Relaxed surfaces of Sc7Zr11B34HgBi (P3m1)

Miller indices refer to the conventional cell with roughly a = 3.2 Å, c = 68.1 Å. A slab's termination, or an adsorbate's site, needn't be the most stable one. Unless it was free, the lattice is the bulk crystal's, which may come from another functional.

A (10-14) slab (136 B, 4 Bi, 4 Hg, 28 Sc and 44 Zr atoms), relaxed in r2SCAN with the first 117 atoms held:
216
Lattice="3.1691 0 0 0 68.9643 0 0 0 29.3374" pbc="T T F"
Zr 0 47.023 11.731
B 1.585 41.625 11.787
B 0 2.134 11.906
B 0 59.576 11.902
B 1.585 20.097 12.022
B 1.585 9.319 12.138
Zr 0 14.698 12.079
B 0 38.013 12.131
B 0 27.233 12.246
Zr 1.585 32.615 12.188
B 1.585 55.91 12.237
Sc 0 50.522 12.295
B 1.585 45.135 12.353
Sc 1.585 0.36 12.547
B 0 5.665 12.475
Hg 0 63.591 12.549
Zr 0 18.186 12.641
B 1.585 23.567 12.582
B 1.585 12.786 12.697
Zr 1.585 36.1 12.75
B 0 41.48 12.69
B 0 30.703 12.806
B 1.585 59.439 12.806
B 1.585 48.646 12.919
Zr 0 54.022 12.859
B 0 9.173 13.041
Bi 0 66.633 13.039
Zr 1.585 3.769 13.096
B 1.585 27.087 13.149
Sc 0 21.692 13.206
B 1.585 16.298 13.263
Sc 1.585 39.6 13.314
B 0 44.989 13.256
B 0 34.211 13.372
Zr 0 57.514 13.422
B 1.585 52.112 13.478
B 0 12.64 13.6
B 0 1.857 13.715
Zr 1.585 7.263 13.66
B 1.585 30.557 13.709
B 1.585 19.806 13.829
Zr 0 25.181 13.769
B 0 48.5 13.822
B 0 37.722 13.938
Zr 1.585 43.101 13.878
B 1.585 55.618 14.043
Sc 0 60.918 13.971
Sc 1.585 10.764 14.224
B 0 16.152 14.166
B 0 5.376 14.282
Sc 0 28.671 14.332
B 1.585 34.065 14.275
B 1.585 23.276 14.388
Zr 1.585 46.586 14.44
B 0 51.966 14.381
B 0 41.189 14.497
B 1.585 1.697 14.615
B 1.585 59.139 14.611
B 0 19.66 14.732
B 0 8.883 14.847
Zr 1.585 14.262 14.788
B 1.585 37.577 14.841
Zr 0 32.178 14.897
B 0 55.473 14.946
B 1.585 26.796 14.956
Sc 1.585 50.085 15.004
B 0 44.698 15.062
B 1.585 5.228 15.185
B 0 23.13 15.291
Hg 1.585 63.154 15.258
Sc 0 68.888 15.256
B 0 12.349 15.406
Zr 1.585 17.749 15.35
B 1.585 41.043 15.4
B 1.585 30.266 15.515
Zr 0 35.664 15.459
B 0 59.002 15.516
B 0 48.209 15.628
Zr 1.585 53.585 15.569
Bi 1.585 66.196 15.749
Zr 0 3.332 15.806
B 1.585 8.736 15.75
Sc 1.585 21.255 15.916
B 0 26.65 15.859
B 0 15.861 15.973
Sc 0 39.163 16.023
B 1.585 44.552 15.965
B 1.585 33.774 16.081
Zr 1.585 57.077 16.132
B 0 51.675 16.187
B 1.585 12.203 16.31
B 1.585 1.42 16.424
Zr 0 6.826 16.369
B 0 30.12 16.418
B 0 19.369 16.538
Zr 1.585 24.744 16.478
B 1.585 48.063 16.532
B 1.585 37.286 16.647
Zr 0 42.665 16.588
Sc 1.585 60.481 16.681
B 0 55.181 16.753
Sc 0 10.327 16.934
B 1.585 15.715 16.876
B 1.585 4.939 16.992
Sc 1.585 28.234 17.041
B 0 33.629 16.984
B 0 22.839 17.098
Zr 0 46.149 17.15
B 1.585 51.529 17.09
B 1.585 40.752 17.206
B 0 1.26 17.325
B 0 58.703 17.32
B 1.585 19.223 17.441
Zr 0 13.825 17.498
B 1.585 8.446 17.557
Zr 1.585 31.741 17.606
B 0 37.14 17.55
B 1.585 49.45 7.884
B 0 49.367 8.336
B 1.585 20.605 8.795
B 0 38.515 8.901
Zr 1.585 47.346 9.032
B 0 20.522 9.249
B 1.585 38.437 9.357
Sc 1.585 51.013 9.645
B 1.585 59.929 9.56
B 0 45.64 9.744
B 0 9.674 9.814
Zr 1.585 18.507 9.947
B 1.585 27.598 9.919
B 0 59.844 10.043
Zr 0 36.423 10.056
B 0 49.067 10.203
Zr 1.585 54.43 10.244
B 1.585 9.599 10.265
B 0 27.523 10.381
B 1.585 45.393 10.497
Sc 1.585 22.169 10.553
B 0 16.8 10.653
Sc 0 40.093 10.654
Zr 1.585 57.903 10.737
B 1.585 34.716 10.761
B 0 52.575 10.816
Zr 0 7.572 10.972
B 0 20.232 11.121
Zr 1.585 25.563 11.103
B 1.585 48.916 11.093
B 1.585 38.148 11.23
Zr 0 43.556 11.197
Sc 1.585 61.403 11.277
B 1.585 2.239 11.363
B 1.585 16.553 11.407
B 0 56.016 11.352
B 0 34.466 11.514
Sc 0 11.254 11.566
B 1.585 5.896 11.683
B 0 23.699 11.727
Sc 1.585 29.163 11.676
B 1.585 52.428 11.688
B 0 26.369 17.637
Sc 0 49.576 17.649
B 1.585 55.076 17.666
B 1.585 44.299 17.824
B 0 4.792 17.892
Zr 0 17.295 18.03
B 1.585 22.69 17.989
Hg 0 62.704 18.006
Sc 1.585 68.428 18.029
B 1.585 11.936 18.136
Zr 1.585 35.209 18.138
B 0 40.618 18.108
B 0 29.853 18.243
B 1.585 58.614 18.202
Zr 0 53.169 18.295
B 0 8.285 18.413
Zr 1.585 2.888 18.471
B 1.585 26.233 18.507
Sc 0 20.76 18.571
B 0 44.048 18.577
B 1.585 15.459 18.733
Sc 1.585 38.671 18.683
B 0 33.372 18.839
Zr 0 56.704 18.802
Bi 0 65.719 18.841
B 1.585 51.173 18.948
Zr 1.585 6.362 19.049
B 0 11.78 19.026
Zr 0 24.369 19.135
B 1.585 29.701 19.135
B 0 1.039 19.17
Zr 1.585 42.342 19.282
B 0 51.103 19.433
Sc 0 60.055 19.396
B 0 15.211 19.486
Sc 1.585 9.829 19.587
B 1.585 33.127 19.593
B 1.585 54.822 19.553
Sc 0 27.757 19.687
B 0 4.517 19.752
B 1.585 22.408 19.859
B 1.585 0.86 20.032
B 0 40.327 19.98
B 0 54.726 20.05
Zr 1.585 13.505 20.196
B 0 22.335 20.321
Zr 0 31.425 20.306
B 1.585 40.249 20.436
B 1.585 4.238 20.497
B 0 11.484 20.895
Hg 1.585 62.321 20.899
Sc 0 68.145 20.873
B 1.585 29.404 21.002
Zr 0 2.557 21.15
B 1.585 11.404 21.346
B 0 29.319 21.453
Bi 1.585 65.64 21.976

A (10-16) slab (136 B, 4 Bi, 4 Hg, 28 Sc and 44 Zr atoms), relaxed in r2SCAN with the first 118 atoms held:
216
Lattice="3.1691 0 0 0 70.0479 0 0 0 29.0679" pbc="T T F"
B 1.585 14.253 11.734
B 0 17.922 11.68
Zr 1.585 45.22 11.694
Bi 0 65.316 11.848
B 0 3.283 11.904
B 1.585 6.953 11.851
Zr 0 34.252 11.864
Zr 1.585 23.286 12.036
B 1.585 54.255 11.997
B 0 50.589 12.051
Zr 0 12.32 12.207
B 1.585 39.619 12.221
B 0 43.289 12.168
B 1.585 32.32 12.339
Sc 0 59.545 12.335
Zr 1.585 1.345 12.377
B 0 28.651 12.392
B 0 21.338 12.506
Sc 1.585 48.665 12.527
B 1.585 17.707 12.569
B 0 6.737 12.739
B 1.585 10.366 12.676
Sc 0 37.697 12.698
B 1.585 57.723 12.835
B 0 69.439 12.845
Sc 1.585 26.722 12.867
B 0 54.041 12.886
Zr 0 15.754 13.038
B 0 46.746 13.004
B 1.585 43.074 13.057
Zr 1.585 4.785 13.209
B 0 32.105 13.228
B 1.585 35.777 13.175
B 0 24.804 13.344
B 1.585 21.123 13.395
Zr 1.585 52.111 13.36
B 1.585 13.823 13.512
Zr 0 41.144 13.532
B 0 10.151 13.565
B 0 2.856 13.683
Zr 1.585 30.175 13.702
B 0 57.516 13.726
B 1.585 69.209 13.731
B 0 50.159 13.829
Hg 1.585 61.675 13.791
Sc 0 19.206 13.873
B 1.585 46.531 13.893
Sc 1.585 8.231 14.042
B 1.585 39.189 14
B 0 35.562 14.064
B 1.585 24.589 14.234
B 0 28.221 14.171
Zr 1.585 55.549 14.192
Sc 0 67.392 14.232
B 1.585 17.277 14.347
B 0 13.608 14.401
Zr 0 44.575 14.361
B 0 6.308 14.518
Zr 1.585 33.606 14.532
Bi 1.585 64.67 14.516
B 1.585 2.638 14.572
Zr 0 22.641 14.704
B 1.585 49.943 14.718
B 0 53.61 14.664
B 1.585 42.644 14.835
Zr 1.585 11.675 14.875
B 0 38.974 14.889
Zr 0 0.7 15.044
B 0 31.675 15.006
Sc 1.585 58.9 15.002
B 1.585 28.005 15.06
B 0 17.062 15.237
B 1.585 20.693 15.174
Sc 0 48.02 15.194
B 0 9.721 15.344
B 1.585 6.092 15.407
Sc 1.585 37.052 15.365
Sc 0 26.077 15.535
B 0 57.078 15.503
B 1.585 68.794 15.513
B 1.585 53.396 15.554
Zr 1.585 15.109 15.705
B 0 42.429 15.725
B 1.585 46.101 15.672
B 0 35.132 15.842
Zr 0 4.14 15.876
B 1.585 31.46 15.895
B 1.585 24.159 16.012
Zr 0 51.466 16.028
B 0 20.478 16.063
B 1.585 9.506 16.233
B 0 13.178 16.18
Zr 1.585 40.499 16.199
B 1.585 2.21 16.351
Zr 0 29.53 16.37
B 1.585 56.871 16.394
B 0 68.564 16.398
Sc 1.585 18.56 16.54
B 1.585 49.513 16.497
Hg 0 61.03 16.459
B 0 45.885 16.561
Sc 0 7.586 16.71
B 1.585 34.916 16.731
B 0 38.544 16.667
B 1.585 27.575 16.838
B 0 23.944 16.901
Zr 0 54.904 16.859
Sc 1.585 66.747 16.9
B 0 16.632 17.015
Zr 1.585 43.93 17.029
B 1.585 12.963 17.069
B 0 1.993 17.239
B 1.585 5.663 17.186
Zr 0 32.961 17.2
Bi 0 64.025 17.183
B 1.585 52.965 17.332
Zr 1.585 21.995 17.371
B 0 49.298 17.386
B 1.585 58.852 7.844
B 0 47.931 8.043
B 1.585 36.962 8.214
B 0 58.738 8.308
B 0 25.987 8.397
B 1.585 47.817 8.488
Sc 0 20.389 8.609
B 0 36.849 8.659
B 1.585 25.872 8.845
Zr 1.585 56.709 8.871
Zr 0 45.748 9.028
B 1.585 18.701 9.205
Zr 1.585 34.779 9.199
Zr 0 23.847 9.403
B 0 54.953 9.463
B 0 7.486 9.56
B 1.585 43.992 9.604
Sc 1.585 60.21 9.67
B 0 33.024 9.775
B 0 18.36 9.908
B 1.585 21.925 9.891
Sc 0 49.365 9.917
B 1.585 7.377 10.005
Sc 1.585 38.397 10.09
B 1.585 54.656 10.184
B 0 58.337 10.161
Sc 0 27.422 10.262
B 0 43.686 10.334
B 1.585 47.376 10.328
Zr 1.585 16.366 10.375
B 1.585 32.717 10.505
B 0 36.409 10.499
B 1.585 69.942 10.523
Zr 0 5.301 10.553
B 0 21.738 10.738
B 1.585 25.445 10.683
Zr 0 52.77 10.726
Zr 1.585 41.805 10.897
Hg 0 62.405 10.898
B 0 14.59 10.955
B 1.585 58.126 11.044
B 0 69.841 11
B 1.585 3.577 11.134
Zr 0 30.835 11.068
B 0 47.154 11.204
B 1.585 50.811 11.209
Sc 1.585 19.851 11.282
Sc 0 8.927 11.428
B 1.585 36.185 11.374
B 0 39.841 11.381
B 0 25.223 11.555
B 1.585 28.876 11.553
Zr 0 56.2 11.565
Sc 1.585 67.933 11.581
Zr 0 11.019 17.501
B 1.585 38.341 17.556
B 0 42.033 17.557
Zr 1.585 0.044 17.664
B 0 27.371 17.727
B 1.585 31.062 17.725
Sc 0 58.254 17.673
B 1.585 16.279 17.783
Sc 1.585 47.328 17.81
B 0 20.066 17.941
B 0 5.433 18.026
B 1.585 9.096 18.025
Sc 0 36.361 17.979
Sc 1.585 25.39 18.149
B 0 52.691 18.101
B 0 68.187 18.204
B 1.585 41.726 18.289
Zr 0 14.534 18.367
B 1.585 19.936 18.423
Zr 1.585 3.462 18.514
B 0 30.756 18.458
Zr 1.585 50.939 18.683
B 0 8.879 18.897
B 1.585 12.564 18.883
Zr 0 39.97 18.86
Zr 1.585 29.003 19.03
B 1.585 67.924 19.044
B 0 1.561 19.075
B 0 48.876 19.232
Sc 1.585 6.888 19.314
Hg 1.585 60.414 19.305
B 1.585 37.908 19.401
B 0 12.252 19.608
B 0 26.941 19.573
B 1.585 48.765 19.681
Sc 0 66.131 19.661
B 1.585 1.217 19.793
B 0 37.795 19.85
B 1.585 26.826 20.021
Zr 1.585 10.51 20.189
Zr 0 69.526 20.3
Bi 1.585 63.54 20.46
B 0 8.445 20.74
B 1.585 8.332 21.183

A (01-14) slab (136 B, 4 Bi, 4 Hg, 28 Sc and 44 Zr atoms), relaxed in r2SCAN with the first 97 atoms held:
216
Lattice="3.1691 0 0 0 68.9643 0 0 0 28.2747" pbc="T T F"
Sc 0 31.292 11.737
B 0 7.995 11.787
Sc 1.585 13.385 11.844
B 1.585 36.687 11.794
B 0 18.773 11.902
B 1.585 58.24 12.025
Bi 1.585 0.145 12.126
B 0 40.343 12.131
Sc 0 63.539 12.097
B 1.585 22.427 12.24
Zr 1.585 45.723 12.19
B 0 51.121 12.246
Zr 0 27.802 12.3
B 0 4.464 12.356
Zr 1.585 9.884 12.409
B 1.585 33.178 12.359
B 0 15.262 12.468
B 1.585 54.733 12.591
Zr 0 60.135 12.646
Hg 1.585 66.066 12.617
B 0 36.832 12.697
B 1.585 18.919 12.805
Sc 1.585 42.221 12.755
B 0 47.61 12.812
Sc 0 24.313 12.862
B 1.585 29.708 12.919
Zr 1.585 6.39 12.972
B 0 11.795 13.027
B 1.585 51.266 13.15
Zr 0 56.643 13.209
B 0 33.324 13.263
Zr 1.585 38.722 13.319
B 1.585 62.052 13.264
B 1.585 15.407 13.372
Zr 0 20.807 13.428
B 0 44.101 13.378
Sc 1.585 2.981 13.522
B 1.585 26.188 13.487
B 0 8.289 13.593
B 1.585 47.756 13.716
B 0 29.854 13.822
Sc 0 53.143 13.774
B 1.585 58.53 13.832
B 1.585 11.94 13.931
Zr 1.585 35.236 13.881
B 0 40.635 13.937
Zr 0 17.32 13.99
B 1.585 22.718 14.046
B 0 4.769 14.16
B 0 62.206 14.166
B 1.585 44.246 14.281
Zr 0 49.644 14.338
B 0 26.334 14.39
Sc 1.585 31.729 14.446
B 1.585 55.024 14.397
B 1.585 8.431 14.496
B 0 37.124 14.503
Sc 0 13.822 14.554
B 1.585 19.21 14.612
B 0 58.677 14.735
Bi 0 0.581 14.835
B 1.585 40.78 14.84
Sc 1.585 63.976 14.807
B 0 22.864 14.949
Zr 0 46.16 14.9
Zr 1.585 28.239 15.009
B 1.585 51.558 14.956
B 1.585 4.901 15.066
Zr 0 10.321 15.118
B 0 33.615 15.069
B 1.585 15.699 15.178
B 0 55.17 15.3
Hg 0 66.503 15.326
B 1.585 37.269 15.406
Zr 1.585 60.572 15.356
B 0 19.356 15.515
Sc 0 42.658 15.464
B 1.585 48.047 15.522
Sc 1.585 24.75 15.572
B 0 30.145 15.628
Zr 0 6.827 15.682
B 1.585 12.232 15.737
B 0 51.703 15.859
Zr 1.585 57.08 15.919
B 1.585 33.761 15.972
Zr 0 39.159 16.028
B 0 62.489 15.973
B 0 15.844 16.081
Zr 1.585 21.244 16.137
B 1.585 44.538 16.088
Sc 0 3.418 16.231
B 0 26.625 16.196
B 1.585 8.726 16.302
B 0 48.192 16.425
B 1.585 30.291 16.532
Sc 1.585 53.58 16.483
B 0 58.967 16.541
B 1.585 28.905 7.893
B 0 11.088 7.968
B 1.585 11.176 8.447
B 0 28.979 8.353
B 0 7.484 8.501
Zr 1.585 34.396 8.557
Zr 0 16.498 8.668
B 0 39.888 8.89
B 1.585 7.565 9.008
B 1.585 21.972 8.999
B 0 3.876 9.116
Sc 1.585 30.942 9.07
Sc 0 13.093 9.178
B 0 36.07 9.187
B 1.585 18.165 9.299
B 1.585 39.947 9.357
B 0 22.029 9.468
Zr 0 45.328 9.547
B 1.585 3.95 9.604
Zr 0 9.498 9.699
Zr 1.585 27.342 9.654
B 0 32.795 9.702
B 1.585 14.9 9.82
B 1.585 50.801 9.903
B 1.585 36.331 9.958
B 0 18.426 10.069
Sc 0 41.896 10.096
Sc 1.585 23.973 10.216
B 0 29.292 10.218
B 1.585 47.011 10.165
Zr 0 5.923 10.263
B 1.585 11.432 10.321
B 0 50.862 10.372
B 1.585 32.924 10.566
Zr 0 38.222 10.582
Zr 1.585 56.291 10.586
B 0 15.029 10.682
Zr 1.585 20.308 10.694
B 1.585 43.717 10.71
B 0 25.771 10.844
Sc 0 2.439 10.873
B 1.585 7.855 10.883
B 0 47.272 10.949
B 0 61.663 10.879
B 1.585 29.417 11.111
Sc 1.585 52.811 11.105
B 0 11.544 11.218
Zr 0 34.784 11.237
B 1.585 40.218 11.232
B 0 57.972 11.216
B 0 22.297 11.342
Zr 1.585 16.879 11.35
B 1.585 61.735 11.38
B 1.585 4.289 11.463
B 0 43.859 11.578
Zr 1.585 49.145 11.601
B 1.585 25.909 11.713
B 0 54.634 11.722
B 0 12.321 16.61
Zr 0 35.74 16.617
B 1.585 41.022 16.641
Zr 1.585 17.822 16.727
B 0 23.116 16.754
B 1.585 5.241 16.89
B 1.585 62.684 16.864
B 0 44.663 16.987
Zr 1.585 50.09 16.98
B 1.585 26.75 17.091
Sc 0 32.087 17.107
B 0 55.453 17.116
B 0 8.866 17.184
Sc 1.585 14.161 17.219
B 1.585 37.61 17.271
B 0 19.699 17.38
B 1.585 59.147 17.438
B 0 41.165 17.508
B 1.585 23.251 17.622
Zr 1.585 46.655 17.636
B 0 51.944 17.647
Sc 0 64.46 17.561
Zr 1.585 10.73 17.747
Zr 0 28.697 17.667
B 0 5.37 17.764
B 1.585 34.03 17.846
Bi 1.585 1.107 17.901
B 0 16.105 17.952
B 1.585 55.59 18.009
Zr 0 61.062 18.008
B 0 37.871 18.054
Sc 1.585 42.983 18.123
Hg 1.585 66.958 18.134
B 1.585 19.956 18.162
Sc 0 25.1 18.244
Zr 1.585 7.299 18.314
B 0 34.089 18.317
B 0 48.541 18.259
B 1.585 16.165 18.422
B 1.585 52.081 18.51
Zr 1.585 39.553 18.672
Zr 0 57.588 18.658
B 1.585 62.919 18.704
Zr 0 21.645 18.782
B 0 44.932 18.862
B 1.585 27.058 18.961
B 1.585 48.806 19.03
Sc 1.585 4.008 19.067
Sc 0 53.901 19.14
B 1.585 44.991 19.329
B 1.585 59.481 19.281
B 0 27.132 19.423
B 0 63.091 19.569
Zr 0 50.476 19.659
B 1.585 55.855 19.88
B 0 59.745 20.043
B 0 55.911 20.345
Sc 1.585 64.836 20.282
Zr 1.585 61.417 20.693
Bi 0 2.012 20.923
Hg 0 67.455 21.004

A (10-14) slab (136 B, 4 Bi, 4 Hg, 28 Sc and 44 Zr atoms), relaxed in r2SCAN with the first 132 atoms held:
216
Lattice="3.1691 0 0 0 68.9643 0 0 0 30.1185" pbc="T T F"
Zr 0 8.574 11.731
B 1.585 3.168 11.786
Zr 1.585 26.491 11.84
B 0 21.116 11.9
Zr 0 44.412 11.95
B 1.585 49.81 11.894
B 1.585 39.033 12.009
Sc 1.585 62.229 12.043
B 0 56.928 12.115
B 1.585 17.463 12.238
Sc 0 12.074 12.296
B 0 35.376 12.346
B 1.585 6.687 12.354
Sc 1.585 29.982 12.403
B 0 24.586 12.46
Zr 0 47.897 12.512
B 1.585 53.277 12.453
B 1.585 42.499 12.568
B 0 3.007 12.687
B 0 60.45 12.683
B 1.585 20.971 12.803
B 1.585 10.193 12.919
Zr 0 15.572 12.86
B 0 38.887 12.912
B 0 28.107 13.027
Zr 1.585 33.489 12.969
B 1.585 56.784 13.018
B 1.585 46.008 13.134
Sc 0 51.395 13.076
Sc 1.585 1.234 13.328
B 0 6.538 13.256
Hg 0 64.465 13.33
Zr 0 19.06 13.422
B 1.585 24.441 13.363
B 1.585 13.66 13.478
Zr 1.585 36.974 13.531
B 0 42.353 13.471
B 0 31.577 13.587
Zr 0 54.895 13.64
B 1.585 60.313 13.587
B 1.585 49.519 13.7
B 0 10.046 13.822
Bi 0 67.507 13.82
Zr 1.585 4.643 13.877
B 1.585 27.961 13.931
B 1.585 17.171 14.044
Sc 0 22.566 13.987
B 0 45.862 14.037
Sc 1.585 40.474 14.095
B 0 35.085 14.153
Zr 0 58.388 14.203
B 1.585 52.985 14.259
Zr 1.585 8.137 14.441
B 0 13.514 14.381
B 0 2.731 14.496
Zr 0 26.055 14.55
B 1.585 31.431 14.49
B 1.585 20.679 14.61
B 0 49.373 14.603
B 0 38.596 14.719
Zr 1.585 43.975 14.659
B 1.585 56.491 14.824
Sc 0 61.792 14.752
B 0 17.026 14.947
Sc 1.585 11.637 15.005
B 0 6.25 15.063
Sc 0 29.545 15.113
B 1.585 34.939 15.056
B 1.585 24.149 15.169
Zr 1.585 47.46 15.221
B 0 52.84 15.162
B 0 42.062 15.278
B 1.585 2.571 15.396
B 1.585 60.013 15.392
B 0 20.534 15.513
B 0 9.756 15.628
Zr 1.585 15.135 15.569
B 1.585 38.45 15.622
B 1.585 27.67 15.737
Zr 0 33.052 15.678
B 0 56.347 15.727
B 0 45.571 15.843
Sc 1.585 50.959 15.785
Sc 0 0.797 16.037
B 1.585 6.101 15.966
Hg 1.585 64.028 16.039
Zr 1.585 18.623 16.131
B 0 24.004 16.072
B 0 13.223 16.187
Zr 0 36.537 16.24
B 1.585 41.916 16.181
B 1.585 31.14 16.296
Zr 1.585 54.459 16.35
B 0 59.876 16.297
B 0 49.082 16.41
B 1.585 9.61 16.531
Bi 1.585 67.07 16.53
Zr 0 4.206 16.587
B 0 27.524 16.64
Sc 1.585 22.129 16.697
B 1.585 45.426 16.747
B 0 16.735 16.754
Sc 0 40.037 16.804
B 1.585 34.648 16.862
Zr 1.585 57.951 16.913
B 0 52.549 16.968
B 1.585 13.077 17.091
B 1.585 2.294 17.205
Zr 0 7.7 17.15
B 0 30.994 17.2
B 0 20.242 17.319
Zr 1.585 25.618 17.259
B 1.585 48.936 17.313
B 1.585 38.159 17.428
Zr 0 43.538 17.369
B 0 56.055 17.534
Sc 1.585 61.355 17.462
Sc 0 11.2 17.715
B 1.585 16.589 17.657
B 1.585 5.813 17.773
Sc 1.585 29.108 17.822
B 0 34.502 17.765
B 0 23.713 17.879
Zr 0 47.023 17.931
B 1.585 52.403 17.872
B 1.585 41.625 17.987
B 0 2.134 18.106
B 0 59.576 18.102
B 1.585 20.097 18.222
Zr 0 14.698 18.279
B 0 38.013 18.331
Zr 1.585 32.615 18.388
B 1.585 10.984 7.889
B 0 10.905 8.338
B 1.585 50.32 8.666
Zr 1.585 8.879 9.034
B 0 50.24 9.121
Sc 1.585 12.559 9.643
B 1.585 21.488 9.574
B 0 7.183 9.744
B 0 39.385 9.681
Zr 1.585 48.225 9.819
B 0 21.405 10.04
B 1.585 39.31 10.137
B 0 10.616 10.204
Zr 1.585 15.985 10.245
B 1.585 60.778 10.318
Sc 1.585 51.885 10.42
B 1.585 6.924 10.502
B 0 46.514 10.523
B 1.585 28.478 10.642
Zr 1.585 19.444 10.74
B 0 14.124 10.814
Zr 0 37.292 10.842
B 0 60.7 10.812
B 0 49.947 10.992
Zr 1.585 55.304 11.026
B 1.585 10.463 11.094
B 0 28.401 11.129
Zr 0 5.002 11.168
Sc 1.585 23.05 11.329
B 1.585 46.265 11.277
B 0 17.567 11.353
Sc 0 40.963 11.434
Zr 1.585 58.775 11.515
B 1.585 35.597 11.561
B 0 53.449 11.592
B 1.585 13.976 11.684
B 0 27.244 18.418
Sc 0 50.449 18.43
B 1.585 55.95 18.447
B 0 5.533 18.574
B 1.585 45.174 18.605
Sc 1.585 0.29 18.747
Zr 0 18.244 18.802
B 1.585 23.565 18.771
Hg 0 63.593 18.784
Zr 1.585 36.083 18.919
B 0 41.491 18.889
B 1.585 12.75 18.974
B 0 30.727 19.024
B 1.585 59.488 18.983
Zr 0 54.043 19.077
Zr 1.585 3.805 19.294
B 1.585 27.109 19.288
Sc 0 21.647 19.352
B 0 44.922 19.359
B 0 12.697 19.481
B 1.585 16.352 19.546
Sc 1.585 39.545 19.463
B 0 34.247 19.622
Zr 0 57.579 19.583
B 1.585 52.046 19.729
Bi 0 66.591 19.71
B 0 1.857 19.902
Zr 0 25.246 19.915
B 1.585 30.575 19.915
B 0 16.249 20.042
Zr 1.585 43.216 20.062
B 0 51.977 20.214
Sc 0 60.936 20.172
B 1.585 55.696 20.334
B 1.585 34.001 20.375
Sc 0 28.631 20.468
B 1.585 23.287 20.641
B 1.585 1.625 20.652
B 0 41.201 20.761
B 0 55.6 20.831
B 0 23.213 21.103
Zr 0 32.299 21.087
B 1.585 41.123 21.217
Sc 0 0.262 21.716
Hg 1.585 63.199 21.689
B 1.585 30.278 21.784
B 0 30.194 22.235
Bi 1.585 66.662 22.804
